Relaxed structures: Pm-3m ScPt3(100) on I4mm Pb2ZrTiO6(110) [perovskite (100)]

2 cells of ScPt3(100) on 1 of Pb2ZrTiO6(110), with [01-1] along [1-11]; the film is strained by +4.3% and +1.1% in the plane and −2.5% along its normal. The learned potential PET-MAD placed the film on the substrate, for up to three pairs of terminations. DFT then relaxed up to 6 Å on each side of the interface, with the rest of the substrate held and the rest of the film rigid, and the same atoms of each slab alone.

The interface (30 O, 10 Pb, 18 Pt, 6 Sc, 5 Ti and 5 Zr atoms), relaxed in r2SCAN+rVV10:
74
Lattice="5.7721 0 0 -0.1768 5.7694 0 0 0 43.2" pbc="T T F"
O 4.802 1.561 6.635
Pb 1.295 1.424 6.664
Pb 4.099 3.858 6.734
O 1.714 3.699 6.765
O -0.028 5.157 8.526
Zr 4.496 1.129 8.629
Ti 1.473 4.09 8.586
O 2.815 5.531 8.553
O 0.628 2.261 8.73
O 3.434 2.858 8.685
O 1.745 3.916 10.597
O 4.719 1.111 10.718
Pb 1.432 1.33 10.743
Pb 4.185 4.093 10.69
Ti 4.495 1.239 12.676
O 0.276 2.449 12.676
O 3.178 2.515 12.676
Zr 1.508 4.136 12.676
O 3.156 5.418 12.676
O 0.105 5.496 12.676
O 4.691 1.049 14.626
Pb 1.448 1.395 14.685
O 1.716 3.934 14.744
Pb 4.246 4.279 14.685
Zr 4.482 1.251 16.694
O 0.358 2.534 16.694
O 3.08 2.611 16.694
Ti 1.52 4.124 16.694
O 3.074 5.334 16.694
O 0.204 5.4 16.694
O 1.716 3.934 18.645
Pb 1.448 1.395 18.704
Pb 4.246 4.279 18.704
O 4.691 1.049 18.762
Ti 4.488 1.222 20.706
O 0.27 2.462 20.676
O 3.2 2.54 20.708
Zr 1.502 4.135 20.719
O 0.095 5.497 20.731
O 3.128 5.452 20.692
O 4.694 1.144 22.68
Pb 1.473 1.334 22.651
Pb 4.255 4.088 22.66
O 1.75 3.893 22.804
O 2.673 0.095 24.781
Zr 4.501 1.197 24.762
O 0.685 2.192 24.787
O 3.522 3.039 24.827
Ti 1.468 4.124 24.808
O 5.521 5.004 24.783
Sc 1.638 1.192 26.446
Sc 4.432 4.034 26.485
Pt 1.575 4.032 27.201
Pt 4.572 1.137 27.297
Pt 0.195 2.609 28.949
Pt 3.052 2.585 28.907
Pt 2.98 5.444 28.938
Pt 0.129 5.465 28.924
Sc 1.675 1.147 30.829
Pt 4.556 1.146 30.847
Sc 4.469 4.03 30.824
Pt 1.586 4.03 30.869
Pt 0.185 2.589 32.752
Pt 3.071 2.59 32.753
Pt 0.096 5.475 32.753
Pt 2.982 5.474 32.752
Sc 1.677 1.148 34.731
Pt 4.558 1.146 34.663
Pt 1.583 4.031 34.663
Sc 4.474 4.033 34.731
Pt 0.188 2.588 36.514
Pt 3.075 2.59 36.51
Pt 0.101 5.475 36.51
Pt 2.986 5.473 36.514

The slab of I4mm Pb2ZrTiO6(110) [perovskite (100)] alone (30 O, 10 Pb, 5 Ti and 5 Zr atoms), relaxed in r2SCAN+rVV10:
50
Lattice="5.7721 0 0 -0.1768 5.7694 0 0 0 32" pbc="T T F"
O 4.802 1.561 6.923
Pb 1.295 1.424 6.952
Pb 4.099 3.858 7.022
O 1.714 3.699 7.053
O -0.028 5.157 8.814
O 2.815 5.531 8.841
Zr 4.496 1.129 8.917
Ti 1.473 4.09 8.874
O 0.628 2.261 9.018
O 3.434 2.858 8.973
O 1.745 3.916 10.885
O 4.719 1.111 11.006
Pb 1.432 1.33 11.031
Pb 4.185 4.093 10.978
Ti 4.495 1.239 12.964
O 0.276 2.449 12.964
O 3.178 2.515 12.964
Zr 1.508 4.136 12.964
O 3.156 5.418 12.964
O 0.105 5.496 12.964
O 4.691 1.049 14.914
Pb 1.448 1.395 14.973
O 1.716 3.934 15.032
Pb 4.246 4.279 14.973
Zr 4.482 1.251 16.982
O 0.358 2.534 16.982
O 3.08 2.611 16.982
Ti 1.52 4.124 16.982
O 3.074 5.334 16.982
O 0.204 5.4 16.982
O 1.716 3.934 18.933
Pb 1.448 1.395 18.992
Pb 4.246 4.279 18.992
O 4.691 1.049 19.05
Ti 4.501 1.272 20.975
O 0.275 2.431 20.97
O 3.214 2.553 20.966
Zr 1.524 4.123 20.973
O 3.123 5.451 20.968
O 0.045 5.417 21.077
O 4.569 1.086 22.996
Pb 4.416 4.333 22.997
O 1.699 3.975 23.059
Pb 1.597 1.333 23.344
Ti 1.571 4.142 24.848
O 0.208 5.426 24.896
Zr 4.507 1.267 24.952
O 0.308 2.603 25.029
O 3.03 2.584 25.012
O 2.992 5.393 25.062

The strained slab of Pm-3m ScPt3(100) alone (18 Pt and 6 Sc atoms), relaxed in r2SCAN+rVV10:
24
Lattice="5.7721 0 0 -0.1768 5.7694 0 0 0 23.04" pbc="T T F"
Sc 1.646 1.187 6.83
Pt 4.534 1.187 6.843
Pt 1.559 4.072 6.843
Sc 4.444 4.071 6.83
Pt 0.16 2.63 8.691
Pt 3.046 2.629 8.692
Pt 0.072 5.514 8.692
Pt 2.957 5.514 8.691
Sc 1.647 1.187 10.623
Pt 4.533 1.187 10.618
Pt 1.558 4.072 10.618
Sc 4.445 4.072 10.623
Pt 0.16 2.629 12.523
Pt 3.046 2.63 12.524
Pt 0.071 5.515 12.524
Pt 2.957 5.513 12.523
Pt 4.533 1.186 14.434
Pt 1.558 4.071 14.434
Sc 1.652 1.188 14.501
Sc 4.449 4.073 14.501
Pt 0.163 2.628 16.284
Pt 3.05 2.63 16.28
Pt 0.076 5.515 16.28
Pt 2.96 5.513 16.284

The interface (30 O, 10 Pb, 18 Pt, 6 Sc, 5 Ti and 5 Zr atoms), relaxed in r2SCAN+rVV10:
74
Lattice="5.7721 0 0 -0.1768 5.7694 0 0 0 43.2" pbc="T T F"
O 0.216 2.483 6.64
O 3.113 5.479 6.648
O 3.178 2.519 6.727
Zr 1.514 4.131 6.724
O 0.097 5.491 6.705
Ti 4.5 1.241 6.824
Pb 1.519 1.359 8.517
Pb 4.305 4.229 8.492
O 4.66 1.079 8.619
O 1.671 3.965 8.671
Zr 4.483 1.246 10.7
O 0.354 2.541 10.689
O 3.076 2.59 10.652
Ti 1.515 4.126 10.692
O 3.079 5.32 10.685
O 0.221 5.396 10.675
O 1.716 3.934 12.617
O 4.691 1.049 12.734
Pb 1.448 1.395 12.675
Pb 4.246 4.279 12.675
Ti 4.495 1.239 14.685
O 0.276 2.449 14.685
O 3.178 2.515 14.685
Zr 1.508 4.136 14.685
O 3.156 5.418 14.685
O 0.105 5.496 14.685
O 4.691 1.049 16.635
Pb 1.448 1.395 16.694
Pb 4.246 4.279 16.694
O 1.716 3.934 16.753
Zr 4.482 1.251 18.703
O 0.358 2.534 18.703
O 3.08 2.611 18.703
Ti 1.52 4.124 18.703
O 3.074 5.334 18.703
O 0.204 5.4 18.703
O 1.709 3.94 20.649
Pb 1.438 1.398 20.683
Pb 4.243 4.29 20.684
O 4.713 1.028 20.768
Ti 4.501 1.234 22.745
O 0.238 2.478 22.672
O 3.172 2.522 22.701
Zr 1.533 4.112 22.732
O 3.127 5.456 22.672
O 0.104 5.497 22.788
Pb 1.594 1.235 24.56
Pb 4.411 4.139 24.559
O 4.604 1.135 24.718
O 1.697 3.954 24.808
Sc 4.578 1.161 26.73
Sc 1.616 4.034 26.8
Pt 1.685 1.146 27.181
Pt 4.505 4.054 27.181
Pt 0.204 2.597 28.919
Pt 3.097 2.599 28.925
Pt 0.118 5.488 28.949
Pt 3.011 5.491 28.919
Sc 4.582 1.159 30.837
Sc 1.61 4.042 30.829
Pt 1.7 1.16 30.853
Pt 4.493 4.04 30.853
Pt 0.211 2.6 32.753
Pt 3.096 2.599 32.752
Pt 0.122 5.484 32.752
Pt 3.008 5.485 32.753
Pt 1.697 1.156 34.664
Sc 4.588 1.158 34.731
Sc 1.614 4.043 34.731
Pt 4.495 4.041 34.664
Pt 0.215 2.6 36.51
Pt 3.1 2.598 36.514
Pt 0.125 5.483 36.514
Pt 3.013 5.485 36.51

The slab of I4mm Pb2ZrTiO6(110) [perovskite (100)] alone (30 O, 10 Pb, 5 Ti and 5 Zr atoms), relaxed in r2SCAN+rVV10:
50
Lattice="5.7721 0 0 -0.1768 5.7694 0 0 0 32" pbc="T T F"
O 0.216 2.483 6.951
O 3.178 2.519 7.038
Zr 1.514 4.131 7.034
O 0.097 5.491 7.015
O 3.113 5.479 6.959
Ti 4.5 1.241 7.135
Pb 1.519 1.359 8.827
Pb 4.305 4.229 8.802
O 4.66 1.079 8.93
O 1.671 3.965 8.982
Zr 4.483 1.246 11.011
O 0.354 2.541 11
O 3.076 2.59 10.962
Ti 1.515 4.126 11.002
O 3.079 5.32 10.996
O 0.221 5.396 10.986
O 1.716 3.934 12.927
O 4.691 1.049 13.045
Pb 1.448 1.395 12.986
Pb 4.246 4.279 12.986
Ti 4.495 1.239 14.995
O 0.276 2.449 14.995
O 3.178 2.515 14.995
Zr 1.508 4.136 14.995
O 3.156 5.418 14.995
O 0.105 5.496 14.995
O 4.691 1.049 16.946
Pb 1.448 1.395 17.004
Pb 4.246 4.279 17.004
O 1.716 3.934 17.063
Zr 4.482 1.251 19.014
O 0.358 2.534 19.014
O 3.08 2.611 19.014
Ti 1.52 4.124 19.014
O 3.074 5.334 19.014
O 0.204 5.4 19.014
Pb 1.511 1.404 20.94
O 1.657 3.908 20.971
Pb 4.412 4.334 21.001
O 4.708 1.028 21.091
O 0.543 2.206 22.948
O -0.128 5.155 22.993
Ti 4.535 1.286 23.094
Zr 1.627 4.132 23.057
O 2.948 5.68 23.12
O 3.417 2.763 23.163
O 4.929 1.048 24.915
Pb 4.657 4.432 24.942
Pb 1.413 1.546 25.009
O 1.196 3.802 25.046

The interface (30 O, 10 Pb, 18 Pt, 6 Sc, 5 Ti and 5 Zr atoms), relaxed in r2SCAN+rVV10:
74
Lattice="5.7721 0 0 -0.1768 5.7694 0 0 0 43.2" pbc="T T F"
Pb 1.295 1.424 6.735
O 4.802 1.561 6.706
O 1.714 3.699 6.836
Pb 4.099 3.858 6.805
O -0.028 5.157 8.597
O 2.815 5.531 8.624
Zr 4.496 1.129 8.7
Ti 1.473 4.09 8.657
O 0.628 2.261 8.801
O 3.434 2.858 8.756
O 1.745 3.916 10.668
O 4.719 1.111 10.789
Pb 1.432 1.33 10.814
Pb 4.185 4.093 10.761
Ti 4.495 1.239 12.747
O 0.276 2.449 12.747
O 3.178 2.515 12.747
Zr 1.508 4.136 12.747
O 3.156 5.418 12.747
O 0.105 5.496 12.747
O 4.691 1.049 14.697
Pb 1.448 1.395 14.756
O 1.716 3.934 14.815
Pb 4.246 4.279 14.756
Zr 4.482 1.251 16.765
O 0.358 2.534 16.765
O 3.08 2.611 16.765
Ti 1.52 4.124 16.765
O 3.074 5.334 16.765
O 0.204 5.4 16.765
O 1.716 3.934 18.716
O 4.691 1.049 18.834
Pb 1.448 1.395 18.775
Pb 4.246 4.279 18.775
Ti 4.489 1.245 20.787
O 0.282 2.437 20.769
O 3.189 2.52 20.775
Zr 1.517 4.126 20.767
O 3.152 5.426 20.771
O 0.102 5.476 20.827
O 4.664 1.074 22.752
Pb 1.449 1.336 22.81
O 1.702 3.938 22.829
Pb 4.31 4.285 22.8
O 0.284 2.615 24.669
O 3.048 2.635 24.743
Ti 1.535 4.107 24.704
O 0.182 5.416 24.678
O 2.986 5.4 24.666
Zr 4.5 1.23 24.821
Pt 0.12 2.721 26.937
Pt 2.927 2.753 26.917
Pt -0.012 5.603 26.928
Pt 2.873 5.559 26.936
Sc 1.62 1.216 28.775
Sc 4.422 4.106 28.775
Pt 4.529 1.199 28.861
Pt 1.574 4.065 28.903
Pt 3.053 2.63 30.747
Pt 0.072 5.521 30.738
Pt 0.15 2.64 30.756
Pt 2.955 5.532 30.756
Sc 1.645 1.195 32.642
Pt 4.535 1.195 32.646
Pt 1.56 4.079 32.646
Sc 4.442 4.08 32.642
Pt 0.161 2.64 34.598
Pt 3.046 2.638 34.597
Pt 0.072 5.523 34.597
Pt 2.959 5.524 34.598
Sc 1.646 1.197 36.518
Pt 4.532 1.197 36.472
Pt 1.558 4.082 36.472
Sc 4.444 4.082 36.518

The strained slab of Pm-3m ScPt3(100) alone (18 Pt and 6 Sc atoms), relaxed in r2SCAN+rVV10:
24
Lattice="5.7721 0 0 -0.1768 5.7694 0 0 0 23.04" pbc="T T F"
Pt 0.156 2.631 6.738
Pt 3.042 2.631 6.744
Pt 0.067 5.516 6.744
Pt 2.954 5.516 6.738
Sc 1.643 1.189 8.555
Pt 4.529 1.189 8.596
Pt 1.554 4.074 8.596
Sc 4.441 4.073 8.556
Pt 0.156 2.631 10.508
Pt 3.042 2.631 10.515
Pt 0.068 5.515 10.515
Pt 2.953 5.516 10.508
Sc 1.641 1.189 12.412
Pt 4.53 1.188 12.416
Pt 1.556 4.073 12.416
Sc 4.438 4.073 12.412
Pt 0.157 2.633 14.367
Pt 3.042 2.632 14.367
Pt 0.068 5.517 14.367
Pt 2.955 5.518 14.367
Pt 4.528 1.191 16.241
Pt 1.554 4.076 16.241
Sc 1.642 1.191 16.288
Sc 4.44 4.076 16.288
